Relaxed point defects in TaCu3Te4 (P-43m)

Each is one defect in a periodic cell, named by the atoms that it adds and removes. Nearby atoms may have rearranged, and its site needn't be the most stable one. Unless it was free, the lattice is the bulk crystal's, which may come from another functional.

One interstitial H atom (Cu18HTa6Te24, charge +1), relaxed in r2SCAN:
49
Lattice="-5.9621 -5.9621 5.9621 -5.9621 5.9621 5.9621 -5.9621 0 -11.9242" pbc="T T T"
Cu -5.985 -0.108 -8.893
Te -7.495 1.491 -7.487
Ta -11.927 -0.011 -5.945
Cu -8.955 -0.021 -5.943
Ta -5.974 -0.032 -5.923
Cu -2.993 -0.007 -5.926
Cu -11.917 2.968 -5.92
Te -7.513 -1.551 -4.398
Te -10.386 1.509 -4.404
Te -10.552 -4.361 -4.303
Cu -11.904 -0.058 -2.982
Cu -5.98 -0.018 -2.947
Te -13.431 1.494 -1.555
Te -7.508 -4.452 -1.499
Te -4.45 -1.55 -1.505
Te -16.369 -1.496 -1.475
Te -10.388 -1.545 -1.487
Te -7.504 1.516 -1.501
Te -10.392 4.391 -1.48
Cu -11.936 -3.011 0.011
Cu -5.978 -2.992 0.033
Cu -14.892 -0.001 0.02
Ta -11.929 -0.025 0.032
Cu -8.95 -0.003 0.035
Ta -5.979 -0.016 0.035
Cu -3.015 -0.027 0.035
Ta -0.072 -0.018 0.032
Cu -11.952 2.954 0.031
Cu -5.968 2.976 0.025
H -14.774 1.173 1.096
Te -10.414 -4.454 1.563
Te -13.457 -1.573 1.564
Te -7.507 -1.541 1.57
Te -10.413 1.508 1.562
Te -4.439 1.52 1.559
Te -7.501 4.417 1.57
Cu -11.942 -0.019 3.013
Cu -5.968 -0.004 3.004
Te -7.533 -4.467 4.449
Te -4.434 -1.535 4.432
Te -10.397 -1.535 4.454
Te -7.485 1.531 4.455
Cu -5.986 -2.979 5.916
Ta -11.934 -0.019 5.993
Cu -8.945 0.002 5.975
Te -7.497 -1.555 7.497
Te -10.394 1.518 7.517
Te -7.523 4.394 7.513
Cu -11.93 0.006 8.96

One interstitial H atom (Cu18HTa6Te24, charge -1), loosely relaxed in r2SCAN:
49
Lattice="-5.9621 -5.9621 5.9621 -5.9621 5.9621 5.9621 -5.9621 0 -11.9242" pbc="T T T"
Cu -5.969 0.009 -8.954
Te -7.486 1.54 -7.495
Cu -8.943 0.005 -5.971
Ta -5.969 0.001 -5.97
Te -10.399 -4.437 -4.451
Te -7.501 -1.524 -4.433
Te -10.404 1.518 -4.441
Cu -5.962 0.009 -2.996
Cu -11.937 0 -2.941
Te -10.392 -1.547 -1.571
Te -13.495 1.564 -1.638
Te -7.491 -4.438 -1.537
Te -4.437 -1.519 -1.545
Te -7.5 1.521 -1.542
Te -10.394 4.444 -1.548
Cu -8.947 -5.955 -0.008
Cu -5.966 -2.972 -0.009
Cu -11.931 -2.892 -0.002
Cu -14.906 -0.002 -0.017
Cu -9.015 -0.002 -0.034
Ta -5.973 0.002 -0.01
Cu -2.983 0.01 -0.014
Cu -11.925 2.99 0.001
Cu -5.964 2.985 -0.016
Ta -12.034 0.108 0.089
H -13.062 1.159 1.101
Te -10.402 -4.423 1.507
Te -7.508 -1.517 1.51
Te -1.535 -1.523 1.518
Te -4.432 1.532 1.518
Te -10.3 1.55 1.55
Te -7.495 4.435 1.522
Te -13.497 -1.61 1.564
Cu -11.919 -0.001 2.967
Cu -5.964 0.003 2.964
Te -7.493 -4.431 4.412
Te -10.391 -1.529 4.417
Te -4.434 -1.52 4.417
Te -7.497 1.532 4.413
Ta -11.927 -0.003 5.943
Cu -8.942 0.003 5.946
Cu -5.963 2.984 5.948
Cu -5.965 -2.975 5.951
Ta -5.971 -0.001 5.951
Te -7.496 -1.526 7.483
Te -10.394 1.531 7.472
Cu -11.921 0.003 8.925
Te -10.395 -1.532 10.373
Ta -11.923 -0.002 11.907

One interstitial H atom (Cu18HTa6Te24, atomic moments summing to 0.7 μB), loosely relaxed in r2SCAN:
49
Lattice="-5.9621 -5.9621 5.9621 -5.9621 5.9621 5.9621 -5.9621 0 -11.9242" pbc="T T T"
Ta -5.991 0.013 -11.88
Cu -6.005 -0.028 -8.904
Te -7.535 1.503 -7.464
Cu -11.925 2.992 -5.953
Cu -8.975 -0.026 -5.929
Ta -6.007 -0.029 -5.926
Cu -3.017 -0.025 -5.918
Te -10.481 -4.397 -4.357
Te -7.539 -1.568 -4.41
Te -10.414 1.516 -4.416
Te -4.475 1.493 -4.391
Cu -11.933 -0.019 -2.967
Cu -6.015 -0.043 -2.939
Te -13.466 1.575 -1.684
Te -7.54 -4.463 -1.497
Te -16.33 -1.475 -1.466
Te -10.462 -1.534 -1.494
Te -4.475 -1.548 -1.485
Te -7.548 1.496 -1.482
Te -10.421 4.424 -1.506
Cu -11.946 -3 0.023
Cu -6.014 -3.003 0.043
Cu -9.045 -0.022 0.045
Ta -6.014 -0.023 0.048
Cu -3.01 -0.014 0.033
Cu -11.988 2.969 -0.037
Cu -5.991 2.958 0.038
Ta -12.084 0.033 0.069
Cu -14.881 0.114 0.118
H -13.583 0.871 0.898
Te -1.553 -1.544 1.547
Te -13.465 -1.693 1.619
Te -7.555 -1.543 1.571
Te -10.473 1.522 1.557
Te -4.466 1.504 1.569
Te -7.513 4.417 1.579
Cu -11.976 -0.052 3.018
Cu -6.002 -0.028 3.013
Te -7.512 1.541 4.446
Te -7.528 -4.444 4.459
Te -10.421 -1.537 4.473
Te -4.462 -1.537 4.452
Cu -6 -2.97 5.976
Ta -11.96 -0.015 6
Cu -8.964 0.02 5.98
Ta -5.996 -0.002 5.98
Te -7.531 -1.526 7.506
Te -10.422 1.527 7.518
Cu -11.937 0.002 8.977
